Relaxed point defects in Sc2O3 (R-3c)

Each is one defect in a periodic cell, named by the atoms that it adds and removes. Nearby atoms may have rearranged, and its site needn't be the most stable one. Unless it was free, the lattice is the bulk crystal's, which may come from another functional.

One interstitial Cl atom (ClO48Sc32, charge +3), loosely relaxed in r2SCAN:
81
Lattice="-5.3327 -9.2364 0 -10.6653 0 0 -5.3327 -3.0788 -9.4811" pbc="T T T"
Sc -8 -4.621 -9.386
Sc -16.022 -9.261 -9.118
Sc -10.631 -9.248 -9.12
Sc -13.34 -4.587 -9.117
O -12.621 -9.261 -8.429
O -15.038 -7.532 -8.429
O -12.335 -6.305 -8.432
O -14.906 -10.779 -8.297
O -9.576 -10.779 -8.296
O -17.876 -9.412 -8.295
O -9.879 -7.523 -8.295
O -15.21 -4.797 -8.296
O -12.542 -2.906 -8.296
O -7.002 -6.016 -8.161
O -9.707 -4.786 -8.161
O -7.29 -3.06 -8.159
Sc -8.007 -7.732 -7.47
Sc -10.689 -3.055 -7.468
Sc -5.299 -3.074 -7.471
Sc -13.331 -7.7 -7.201
Sc -18.665 -10.776 -6.784
Sc -13.355 -10.731 -6.778
Sc -15.947 -6.162 -6.778
Sc -10.693 -6.202 -6.777
Sc -7.999 -4.62 -6.513
O -16.782 -10.912 -5.953
O -11.454 -10.917 -6.002
O -8.824 -9.079 -5.952
O -17.057 -7.716 -6.002
O -8.833 -6.352 -5.958
O -11.485 -4.464 -6.002
O -6.082 -4.476 -5.96
O -14.391 -3.103 -5.951
O -9.082 -3.032 -5.958
O -14.121 -9.077 -5.869
O -11.744 -7.693 -5.869
O -14.131 -6.327 -5.868
Sc -10.687 -9.264 -5.051
Sc -16.01 -9.205 -5.052
Sc -13.297 -4.626 -5.052
Sc -8.05 -7.745 -4.496
Sc -5.266 -3.104 -4.499
Sc -10.68 -3.01 -4.498
Sc -13.332 -7.7 -4.292
O -6.932 -9.225 -3.593
O -9.87 -7.861 -3.554
O -7.096 -6.169 -3.563
O -9.788 -4.613 -3.551
Cl -7.997 -4.619 -3.556
O -4.257 -4.619 -3.554
O -12.52 -3.242 -3.594
O -7.116 -3.078 -3.567
O -9.871 -1.377 -3.554
O -4.548 -1.395 -3.593
O -12.265 -9.254 -3.516
O -15.21 -7.847 -3.515
O -12.52 -5.998 -3.517
Sc -2.668 -1.542 -2.819
Sc -10.677 -6.225 -2.615
Sc -5.265 -6.138 -2.614
Sc -8.051 -1.495 -2.615
Sc -10.679 -9.271 -2.059
Sc -16.02 -9.21 -2.059
Sc -13.298 -4.615 -2.06
O -14.154 -9.399 -1.158
O -8.789 -9.4 -1.24
O -11.448 -7.562 -1.158
O -9.083 -6.208 -1.151
O -14.39 -6.135 -1.156
O -6.082 -4.763 -1.152
O -8.831 -2.886 -1.152
O -3.463 -2.913 -1.241
O -11.745 -1.546 -1.24
O -6.123 -7.56 -1.108
O -11.483 -4.776 -1.109
O -6.393 -1.527 -1.111
Sc -7.999 -4.62 -0.59
Sc -13.331 -7.697 -0.326
Sc -8.023 -7.743 -0.331
Sc -5.279 -3.078 -0.332
Sc -10.692 -3.038 -0.333

One interstitial Cl atom (ClO48Sc32, charge +5), loosely relaxed in r2SCAN:
81
Lattice="-5.3327 -9.2364 0 -10.6653 0 0 -5.3327 -3.0788 -9.4811" pbc="T T T"
Sc -7.998 -4.62 -9.433
Sc -16.025 -9.253 -9.119
Sc -10.636 -9.255 -9.122
Sc -13.333 -4.585 -9.122
O -12.623 -9.253 -8.406
O -15.031 -7.532 -8.406
O -12.34 -6.307 -8.408
O -14.915 -10.771 -8.311
O -9.584 -10.774 -8.295
O -17.868 -9.407 -8.296
O -9.88 -7.534 -8.31
O -15.2 -4.791 -8.311
O -12.541 -2.915 -8.295
O -6.999 -6.019 -8.188
O -9.711 -4.79 -8.188
O -7.289 -3.055 -8.189
Sc -8.01 -7.724 -7.484
Sc -10.68 -3.059 -7.483
Sc -5.306 -3.078 -7.486
Sc -13.332 -7.699 -7.118
Sc -18.666 -10.777 -6.789
Sc -13.364 -10.724 -6.793
Sc -15.933 -6.159 -6.792
Sc -10.7 -6.217 -6.791
Sc -7.999 -4.62 -6.576
O -11.493 -10.963 -5.954
O -17.077 -7.658 -5.952
O -8.831 -6.342 -5.981
O -11.427 -4.475 -5.954
O -6.091 -4.479 -5.98
O -9.074 -3.039 -5.979
O -16.782 -10.916 -5.936
O -8.821 -9.079 -5.935
O -14.393 -3.102 -5.935
O -14.124 -9.084 -5.838
O -11.738 -7.694 -5.836
O -14.134 -6.321 -5.837
Sc -10.701 -9.29 -5.048
Sc -16.025 -9.18 -5.048
Sc -13.269 -4.626 -5.045
Sc -8.089 -7.747 -4.541
Sc -5.246 -3.134 -4.54
Sc -10.662 -2.979 -4.541
Sc -13.333 -7.699 -4.259
O -7.241 -5.766 -3.656
O -9.37 -4.701 -3.656
O -7.384 -3.392 -3.656
O -6.949 -9.175 -3.591
O -9.868 -7.865 -3.553
O -4.255 -4.614 -3.552
O -12.467 -3.252 -3.591
O -9.875 -1.379 -3.554
O -4.579 -1.433 -3.592
O -12.274 -9.288 -3.521
O -15.236 -7.821 -3.519
O -12.486 -5.99 -3.518
Cl -7.998 -4.62 -3.071
Sc -2.666 -1.541 -2.851
Sc -10.695 -6.276 -2.583
Sc -5.215 -6.125 -2.582
Sc -8.087 -1.456 -2.583
Sc -10.681 -9.305 -2.066
Sc -16.045 -9.194 -2.064
Sc -13.27 -4.599 -2.065
O -8.791 -9.4 -1.269
O -3.464 -2.914 -1.269
O -11.744 -1.545 -1.269
O -14.16 -9.395 -1.173
O -11.446 -7.568 -1.171
O -6.157 -7.512 -1.162
O -9.051 -6.183 -1.177
O -14.386 -6.131 -1.171
O -11.424 -4.77 -1.162
O -6.12 -4.75 -1.177
O -8.827 -2.928 -1.178
O -6.416 -1.58 -1.161
Sc -7.999 -4.621 -0.423
Sc -8.034 -7.759 -0.337
Sc -13.332 -7.699 -0.316
Sc -5.262 -3.083 -0.339
Sc -10.698 -3.02 -0.339

One interstitial Cl atom (ClO48Sc32, atomic moments summing to 0.9 μB), loosely relaxed in r2SCAN:
81
Lattice="-5.3327 -9.2364 0 -10.6653 0 0 -5.3327 -3.0788 -9.4811" pbc="T T T"
Sc -10.689 -9.253 -9.182
Sc -7.962 -4.669 -9.193
Sc -13.306 -4.609 -9.093
Sc -15.998 -9.27 -9.043
O -15.14 -7.56 -8.364
O -6.876 -6.218 -8.411
O -15.201 -4.783 -8.356
O -14.905 -10.806 -8.289
O -9.605 -10.773 -8.303
O -17.863 -9.46 -8.265
O -12.54 -9.426 -8.309
O -9.887 -7.563 -8.321
O -12.217 -6.179 -8.283
O -9.842 -4.786 -8.315
O -7.2 -2.958 -8.303
O -12.558 -2.892 -8.299
Sc -7.984 -7.714 -7.526
Sc -10.68 -3.11 -7.452
Sc -5.315 -3.095 -7.474
Sc -13.285 -7.711 -7.446
Sc -15.959 -6.197 -6.921
Sc -18.665 -10.784 -6.77
Sc -13.334 -10.789 -6.8
Sc -10.634 -6.143 -6.794
O -8.623 -6.341 -6.141
O -11.652 -4.402 -6.146
O -14.124 -9.083 -5.967
O -17.047 -7.703 -6.001
O -14.127 -6.348 -5.962
O -6.032 -4.493 -6.001
O -11.474 -10.963 -5.93
O -16.785 -10.896 -5.922
O -8.819 -9.079 -5.938
O -11.716 -7.696 -5.92
O -14.418 -3.084 -5.928
O -9.084 -3.096 -5.928
Sc -7.839 -4.624 -5.255
Sc -10.678 -9.253 -5.059
Sc -15.998 -9.172 -5.104
Sc -13.351 -4.642 -5.09
Sc -8.036 -7.709 -4.477
Sc -13.352 -7.739 -4.439
Sc -5.326 -3.084 -4.437
Sc -10.687 -2.918 -4.4
Cl -10.038 -5.288 -4.302
O -6.94 -9.233 -3.602
O -15.228 -7.825 -3.585
O -7.244 -5.982 -3.612
O -4.306 -4.627 -3.564
O -12.557 -3.261 -3.59
O -7.271 -3.297 -3.637
O -4.53 -1.439 -3.565
O -9.819 -1.252 -3.616
O -12.266 -9.275 -3.55
O -9.865 -7.97 -3.507
O -12.647 -6.078 -3.489
Sc -5.369 -6.164 -2.721
Sc -8.003 -1.576 -2.672
Sc -2.645 -1.553 -2.716
O -9.887 -3.647 -2.492
Sc -10.884 -6.415 -2.44
Sc -15.994 -9.224 -2.078
Sc -8.02 -4.67 -2.073
Sc -13.401 -4.638 -2.063
Sc -10.627 -9.368 -2.047
O -11.709 -1.573 -1.252
O -14.144 -9.419 -1.184
O -8.757 -9.436 -1.196
O -6.167 -7.55 -1.214
O -14.456 -6.18 -1.19
O -9.133 -6.194 -1.199
O -6.169 -4.793 -1.202
O -3.48 -2.928 -1.208
O -6.388 -1.574 -1.183
O -11.459 -7.732 -1.071
O -11.632 -4.973 -1.067
O -8.573 -2.919 -1.044
Sc -10.621 -3.181 -0.504
Sc -13.373 -7.72 -0.302
Sc -8.018 -7.727 -0.329
Sc -5.346 -3.108 -0.321

One interstitial Cl atom (ClO48Sc32, charge +2, atomic moments summing to 0.8 μB), loosely relaxed in r2SCAN:
81
Lattice="-5.3327 -9.2364 0 -10.6653 0 0 -5.3327 -3.0788 -9.4811" pbc="T T T"
Sc -10.622 -9.243 -9.185
Sc -13.33 -4.595 -9.171
Sc -7.982 -4.641 -9.201
Sc -16.023 -9.283 -9.05
O -14.99 -7.544 -8.451
O -12.336 -6.327 -8.455
O -12.597 -9.253 -8.442
O -15.197 -4.794 -8.384
O -9.586 -10.764 -8.311
O -17.898 -9.436 -8.275
O -9.859 -7.536 -8.327
O -6.886 -6.156 -8.331
O -9.881 -4.8 -8.328
O -12.538 -2.926 -8.297
O -7.204 -2.933 -8.279
O -14.903 -10.814 -8.246
Sc -7.977 -7.708 -7.492
Sc -10.679 -3.104 -7.465
Sc -5.281 -3.093 -7.519
Sc -13.28 -7.719 -7.188
Sc -15.913 -6.187 -6.915
Sc -18.657 -10.755 -6.789
Sc -13.359 -10.804 -6.786
Sc -10.631 -6.178 -6.834
O -17.029 -7.715 -6.054
O -5.928 -4.466 -6.06
O -16.78 -10.894 -5.962
O -11.443 -10.936 -5.965
O -8.789 -6.306 -6.008
O -14.338 -3.105 -5.971
O -9.091 -3.115 -5.965
O -14.093 -9.108 -5.879
O -8.806 -9.05 -5.938
O -11.7 -7.667 -5.873
O -14.118 -6.336 -5.896
O -11.429 -4.487 -5.938
Sc -7.791 -4.614 -5.504
Sc -16.002 -9.183 -5.067
Sc -13.279 -4.652 -5.058
Sc -10.658 -9.234 -5.041
Sc -8.011 -7.69 -4.486
Sc -5.158 -3.082 -4.506
Sc -10.727 -2.964 -4.497
Sc -13.331 -7.709 -4.305
O -7.212 -3.01 -4.016
O -6.979 -5.971 -3.918
O -6.928 -9.202 -3.599
O -15.209 -7.832 -3.552
O -4.237 -4.612 -3.568
O -12.564 -3.215 -3.599
O -4.512 -1.377 -3.585
O -9.866 -1.34 -3.571
O -12.252 -9.258 -3.535
O -9.853 -7.835 -3.539
O -12.523 -6.01 -3.512
Cl -8.596 -4.914 -3.246
O -10.126 -4.214 -2.96
Sc -5.362 -6.113 -2.711
Sc -8.026 -1.555 -2.676
Sc -2.642 -1.514 -2.726
Sc -10.735 -6.236 -2.537
Sc -10.666 -9.283 -2.056
Sc -15.991 -9.193 -2.071
Sc -13.349 -4.624 -2.05
O -14.126 -9.389 -1.2
O -8.804 -9.437 -1.19
O -6.173 -7.512 -1.216
O -14.421 -6.17 -1.199
O -6.097 -4.755 -1.208
O -8.763 -2.879 -1.153
O -3.426 -2.909 -1.205
O -6.403 -1.579 -1.225
O -11.739 -1.513 -1.221
O -11.458 -7.6 -1.145
O -9.148 -6.249 -1.031
O -11.614 -4.884 -1.002
Sc -7.99 -4.644 -0.563
Sc -10.712 -3.096 -0.471
Sc -5.268 -3.059 -0.369
Sc -8.01 -7.786 -0.322
Sc -13.338 -7.696 -0.324

One interstitial Cl atom (ClO48Sc32, charge +4, atomic moments summing to 0.8 μB), loosely relaxed in r2SCAN:
81
Lattice="-5.3327 -9.2364 0 -10.6653 0 0 -5.3327 -3.0788 -9.4811" pbc="T T T"
Sc -7.999 -4.621 -9.419
Sc -16.019 -9.259 -9.106
Sc -10.637 -9.247 -9.106
Sc -13.339 -4.592 -9.106
O -12.622 -9.261 -8.413
O -15.04 -7.532 -8.412
O -12.334 -6.304 -8.413
O -14.908 -10.779 -8.292
O -9.578 -10.779 -8.294
O -17.875 -9.409 -8.294
O -9.878 -7.524 -8.293
O -15.21 -4.795 -8.292
O -12.541 -2.908 -8.294
O -7.003 -6.014 -8.171
O -9.704 -4.786 -8.171
O -7.291 -3.06 -8.172
Sc -8.007 -7.728 -7.48
Sc -10.687 -3.06 -7.479
Sc -5.304 -3.073 -7.48
Sc -13.332 -7.7 -7.172
Sc -18.665 -10.778 -6.79
Sc -13.361 -10.728 -6.777
Sc -15.94 -6.16 -6.777
Sc -10.696 -6.209 -6.777
Sc -8 -4.62 -6.597
O -11.468 -10.941 -5.979
O -17.072 -7.691 -5.978
O -8.829 -6.341 -5.959
O -11.456 -4.464 -5.978
O -6.094 -4.477 -5.96
O -9.075 -3.042 -5.959
O -16.778 -10.905 -5.946
O -14.119 -9.078 -5.851
O -8.833 -9.081 -5.947
O -11.745 -7.69 -5.851
O -14.385 -3.111 -5.946
O -14.132 -6.329 -5.849
Sc -10.708 -9.275 -5.05
Sc -16.009 -9.182 -5.05
Sc -13.278 -4.638 -5.048
Sc -8.076 -7.773 -4.519
Sc -5.232 -3.111 -4.52
Sc -10.69 -2.978 -4.518
Sc -13.332 -7.7 -4.268
Cl -7.999 -4.621 -3.793
O -6.938 -9.208 -3.595
O -9.875 -7.863 -3.554
O -4.252 -4.622 -3.554
O -12.502 -3.246 -3.594
O -9.871 -1.373 -3.554
O -4.558 -1.407 -3.594
O -12.273 -9.28 -3.512
O -15.228 -7.827 -3.51
O -7.183 -6.068 -3.539
O -12.494 -5.994 -3.511
O -9.655 -4.595 -3.53
O -7.153 -3.196 -3.534
Sc -2.667 -1.542 -2.831
Sc -10.669 -6.248 -2.585
Sc -5.252 -6.12 -2.586
Sc -8.075 -1.493 -2.585
Sc -10.681 -9.286 -2.057
Sc -16.032 -9.2 -2.055
Sc -13.281 -4.609 -2.056
O -8.787 -9.398 -1.255
O -3.468 -2.913 -1.255
O -11.743 -1.548 -1.254
O -14.158 -9.4 -1.162
O -11.444 -7.564 -1.163
O -14.391 -6.131 -1.161
O -6.134 -7.54 -1.122
O -9.073 -6.195 -1.142
O -11.459 -4.774 -1.124
O -6.096 -4.762 -1.143
O -8.826 -2.901 -1.142
O -6.404 -1.544 -1.124
Sc -7.997 -4.619 -0.529
Sc -13.33 -7.697 -0.321
Sc -8.027 -7.747 -0.328
Sc -5.277 -3.08 -0.329
Sc -10.691 -3.032 -0.329

One interstitial Cl atom (ClO114Sc76, charge -1), relaxed in r2SCAN:
191
Lattice="0 0 -14.2216 7.999 10.7758 4.7405 13.3316 -1.5394 -4.7405" pbc="T T T"
O 14.393 0.02 -17.796
Sc 10.693 -0.013 -16.263
O 7.212 -0.158 -15.387
O 12.55 -0.181 -15.384
O 15.184 1.707 -15.425
O 15.193 4.468 -15.407
O 9.886 1.625 -15.301
O 12.238 3.078 -15.336
Sc 7.986 1.538 -14.505
Sc 13.33 1.531 -14.54
Sc 15.992 6.168 -14.54
Sc 16.003 3.082 -13.913
Sc 18.674 7.688 -13.907
Sc 10.646 3.048 -13.753
O 11.504 4.775 -13.085
O 3.461 0.149 -13.032
O 8.78 0.131 -13.005
O 14.144 0.149 -13.042
O 6.39 1.534 -13.018
O 11.756 1.497 -13.005
O 3.442 2.931 -13.038
O 14.144 2.906 -13.037
O 16.804 4.772 -13.045
O 14.443 6.174 -12.997
O 16.815 7.54 -13.028
O 19.47 9.354 -13.027
O 8.778 2.863 -12.948
Sc 0.011 0.001 -12.179
Sc 5.329 -0.015 -12.17
Sc 10.66 -0.03 -12.167
Sc 7.998 4.617 -12.182
Sc 13.36 4.62 -12.19
Sc 16.024 9.24 -12.161
Sc 10.672 6.16 -11.622
Sc 2.669 1.549 -11.541
Sc 7.992 1.527 -11.494
Sc 13.343 1.516 -11.533
Sc 5.333 6.149 -11.533
Sc 16.012 6.165 -11.528
O 1.605 0.007 -10.672
O 6.919 -0.024 -10.656
O 12.278 -0.024 -10.663
O 4.535 1.378 -10.667
O 9.884 1.36 -10.679
O 15.216 1.358 -10.682
O 7.199 3.237 -10.654
O 12.541 3.23 -10.699
O 4.25 4.61 -10.682
O 9.605 4.615 -10.701
O 14.939 4.616 -10.685
O 7.202 5.988 -10.678
O 12.544 5.993 -10.689
O 17.877 6.001 -10.673
O 9.885 7.846 -10.691
O 15.2 7.852 -10.657
O 12.275 9.223 -10.674
O 17.597 9.219 -10.657
Sc 16.014 3.068 -9.85
Sc 5.338 3.079 -9.806
Sc 10.669 3.077 -9.842
Sc 8.015 7.689 -9.826
Sc 13.328 7.68 -9.797
Sc 18.68 7.69 -9.809
Sc 5.342 -0.013 -9.153
Sc 10.678 -0.012 -9.166
Sc 8.025 4.622 -9.158
Sc 13.344 4.601 -9.187
Sc 10.67 9.224 -9.172
Sc 16 9.227 -9.156
O 9.089 3.032 -8.357
O 14.459 3.052 -8.395
O 8.804 6.365 -8.365
O 3.472 -0.155 -8.303
O 8.807 -0.158 -8.314
O 14.179 -0.225 -8.313
O 6.14 1.69 -8.304
O 11.485 1.69 -8.349
O 3.744 3.08 -8.306
O 6.15 4.457 -8.302
O 11.467 4.47 -8.337
O 16.8 4.459 -8.326
O 14.127 6.285 -8.28
O 6.412 7.691 -8.309
O 11.749 7.706 -8.293
O 17.082 7.693 -8.293
O 8.806 9.086 -8.304
O 14.135 9.059 -8.285
O 19.476 9.063 -8.294
Sc 13.379 1.513 -7.532
Sc 2.68 1.533 -7.447
Sc 8.017 1.539 -7.431
Sc 5.343 6.156 -7.444
Sc 10.643 6.156 -7.427
Sc 16.02 6.154 -7.448
Sc 10.7 3.079 -6.876
Sc 16.024 3.033 -6.846
Sc 5.348 3.07 -6.802
Sc 8.013 7.684 -6.801
Sc 13.319 7.687 -6.784
Sc 18.684 7.685 -6.789
O 12.827 2.921 -6.213
O 9.61 4.831 -6.229
O 12.53 0.173 -5.951
O 14.988 1.489 -5.971
O 4.553 4.771 -5.951
O 15.303 4.761 -5.957
O 1.884 0.145 -5.941
O 7.22 0.16 -5.934
O 4.279 1.527 -5.943
O 9.618 1.535 -5.949
O 7.2 2.902 -5.927
O 12.244 6.136 -5.908
O 6.91 6.167 -5.934
O 17.596 6.172 -5.913
O 9.87 7.549 -5.901
O 15.194 7.518 -5.918
O 7.219 9.382 -5.927
O 12.541 9.388 -5.927
O 17.876 9.377 -5.923
Sc 13.479 4.617 -5.22
Sc 5.362 -0.001 -5.066
Sc 7.981 4.622 -5.079
Sc 10.672 9.24 -5.07
Sc 16.002 9.227 -5.061
Sc 10.678 0.005 -5.034
Cl 11.207 3.767 -4.568
Sc 13.317 1.545 -4.473
Sc 2.696 1.513 -4.441
Sc 8.012 1.543 -4.415
Sc 5.333 6.156 -4.433
Sc 16.008 6.178 -4.407
Sc 8.011 10.767 -4.422
Sc 10.672 6.194 -4.284
O 3.759 -0.015 -3.563
O 6.137 1.374 -3.56
O 3.488 3.222 -3.591
O 14.062 3.284 -3.586
O 6.351 4.613 -3.555
O 17.054 4.624 -3.553
O 8.743 5.99 -3.584
O 14.067 5.974 -3.599
O 6.126 7.851 -3.558
O 11.515 7.902 -3.551
O 16.812 7.851 -3.558
O 9.085 9.227 -3.559
O 19.751 9.227 -3.561
O 9.081 0.002 -3.548
O 11.504 1.289 -3.484
O 8.692 3.206 -3.453
O 14.422 9.228 -3.55
Sc 5.333 3.051 -2.696
Sc 15.958 3.092 -2.7
Sc 7.998 7.694 -2.706
Sc 18.691 7.684 -2.692
Sc 13.371 7.704 -2.635
O 11.297 5.214 -2.529
Sc 10.55 3.109 -2.417
Sc 10.684 9.228 -2.051
Sc 5.347 -0.009 -2.047
Sc 7.911 4.609 -2.035
Sc 13.285 4.655 -2.022
Sc 16.038 9.253 -2.046
O 1.871 -0.175 -1.189
O 4.53 1.68 -1.185
O 6.883 3.052 -1.159
O 4.532 4.455 -1.194
O 7.168 6.333 -1.197
O 17.868 6.308 -1.192
O 9.625 7.643 -1.232
O 14.997 7.749 -1.168
O 7.225 9.065 -1.199
O 12.549 9.089 -1.176
O 17.899 9.082 -1.188
O 12.784 6.381 -1.023
O 9.606 4.294 -0.934
Sc 10.757 6.032 -0.557
Sc 2.664 1.522 -0.328
Sc 5.32 6.156 -0.317
Sc 8.019 10.748 -0.323
Sc 5.313 3.071 0.322
Sc 8.045 7.648 0.303
Sc 13.342 7.719 0.395
O 11.451 7.544 1.15
O 6.118 4.768 1.179
O 9.082 6.125 1.157
O 6.148 7.526 1.181
O 8.799 9.362 1.177
O 14.17 9.432 1.199
Sc 10.669 9.222 2.033
Sc 8.007 10.772 2.687
O 6.936 9.234 3.542

One interstitial Na atom (NaO48Sc32, charge -1), loosely relaxed in r2SCAN:
81
Lattice="-5.3327 -9.2364 0 -10.6653 0 0 -5.3327 -3.0788 -9.4811" pbc="T T T"
Sc -16.032 -9.279 -9.123
Sc -10.622 -9.247 -9.122
Sc -13.346 -4.58 -9.125
O -12.622 -9.245 -8.439
O -15.026 -7.547 -8.432
O -12.332 -6.296 -8.412
O -14.915 -10.803 -8.269
O -9.569 -10.769 -8.261
O -17.872 -9.429 -8.256
O -9.854 -7.522 -8.274
O -15.225 -4.781 -8.278
O -12.552 -2.909 -8.258
O -6.972 -6.062 -8.212
O -9.76 -4.785 -8.21
O -7.267 -3.022 -8.203
Sc -7.99 -7.743 -7.419
Sc -10.707 -3.065 -7.413
Sc -5.293 -3.054 -7.418
Sc -13.334 -7.705 -7.216
Sc -7.997 -4.617 -6.909
Sc -18.664 -10.776 -6.755
Sc -13.361 -10.749 -6.773
Sc -15.953 -6.151 -6.776
Sc -10.68 -6.208 -6.767
O -11.465 -10.897 -5.992
O -17.033 -7.712 -5.981
O -8.798 -6.292 -5.96
O -11.488 -4.49 -5.975
O -6.152 -4.473 -5.964
O -14.4 -3.1 -5.952
O -16.786 -10.925 -5.944
O -14.125 -9.086 -5.868
O -8.814 -9.072 -5.949
O -11.736 -7.695 -5.874
O -14.136 -6.324 -5.869
O -9.052 -3.1 -5.944
Sc -10.655 -9.25 -5.034
Sc -16.008 -9.243 -5.032
Sc -13.33 -4.611 -5.033
Sc -8.001 -7.671 -4.403
Sc -10.64 -3.098 -4.401
Sc -5.36 -3.097 -4.405
Sc -13.335 -7.702 -4.294
Na -8.003 -4.626 -4.289
O -6.904 -9.255 -3.617
O -9.895 -7.823 -3.571
O -4.284 -4.662 -3.572
O -12.562 -3.258 -3.608
O -9.826 -1.378 -3.57
O -4.536 -1.357 -3.617
O -12.263 -9.24 -3.514
O -15.197 -7.854 -3.506
O -12.538 -6.007 -3.511
O -6.962 -3.065 -3.366
O -7.177 -6.304 -3.348
O -9.87 -4.494 -3.343
Sc -2.667 -1.539 -2.792
Sc -10.618 -6.107 -2.638
Sc -5.408 -6.142 -2.637
Sc -7.979 -1.618 -2.641
Sc -15.963 -9.238 -2.069
Sc -10.685 -9.209 -2.068
Sc -13.348 -4.652 -2.068
O -8.785 -9.352 -1.307
O -3.515 -2.938 -1.299
O -11.696 -1.581 -1.306
O -14.132 -9.392 -1.132
O -6.084 -7.613 -1.059
O -11.474 -7.55 -1.133
O -14.399 -6.162 -1.131
O -9.118 -6.226 -1.086
O -11.551 -4.792 -1.06
O -6.066 -4.779 -1.082
O -8.818 -2.862 -1.086
O -6.368 -1.469 -1.065
Sc -8.007 -4.633 -0.653
Sc -7.99 -7.767 -0.307
Sc -13.335 -7.701 -0.299
Sc -10.722 -3.07 -0.312
Sc -5.284 -3.044 -0.313
Sc -2.652 -1.544 -0.005
